Relaxed structures from a DFT study of cleavage through a sheet of In on Co sites in the (0001) plane of Co (P63/mmc); 4.78 In per nm² or 1 per 4 primitive cells of the plane, neutral cell, cut between atomic planes 1.98 Å apart

They can include metastable forms, forms that only their symmetry keeps from distorting, and reference structures, such as a clean host or a free molecule. Many lattices were held, and may come from another functional. Learned potentials proposed many of the starting structures, and made any amorphous part.

A slab (31 Co and 1 In atoms, net moment 48.9 μB), relaxed in PBEsol with the first 8 atoms held:
32
Lattice="4.9146 0 0 2.4573 4.2562 0 0 0 26.4" pbc="T T F"
Co 1.229 0.709 12.203
Co 3.686 0.709 12.203
Co 2.457 2.837 12.203
Co 4.915 2.837 12.203
Co 2.457 1.419 14.188
Co 4.915 1.419 14.188
Co 3.686 3.547 14.188
Co 6.143 3.547 14.188
Co 2.457 1.419 6.298
Co 4.915 1.419 6.298
Co 3.686 3.547 6.299
Co 6.143 3.547 6.298
Co 1.229 0.709 8.225
Co 3.686 0.709 8.228
Co 2.458 2.838 8.225
Co 4.914 2.838 8.225
Co 2.458 1.418 10.235
Co 4.914 1.418 10.235
Co 3.686 3.547 10.235
Co 6.143 3.548 10.235
Co 3.686 0.709 16.147
Co 1.229 0.72 16.175
Co 2.448 2.832 16.175
Co 4.924 2.832 16.175
Co 3.686 3.547 18.129
Co 2.476 1.408 18.153
Co 4.895 1.408 18.153
Co 6.143 3.569 18.153
Co 1.229 0.702 20.054
Co 2.464 2.841 20.054
Co 4.908 2.841 20.054
In 3.686 0.709 20.93

A periodic cell of the crystal with a sheet of the guest (Co31In, net moment 48.2 μB), relaxed in PBEsol with its height free:
{"group": "P-6m2", "cell": {"a": 4.915, "c": 16.108}, "sites": [["Co", "1c", "1/3", "2/3", 0], ["Co", "2h", "1/3", "2/3", 0.2459], ["Co", "2i", "2/3", "1/3", 0.1225], ["Co", "2i", "2/3", "1/3", 0.3748], ["Co", "3j", 0.3335, 0.1667, 0], ["Co", "3k", 0.3304, 0.1652, 0.5], ["Co", "6n", 0.1636, 0.3272, 0.3669], ["Co", "6n", 0.1665, 0.3329, 0.1232], ["Co", "6n", 0.3346, 0.1673, 0.2469], ["In", "1d", "1/3", "2/3", 0.5]]}
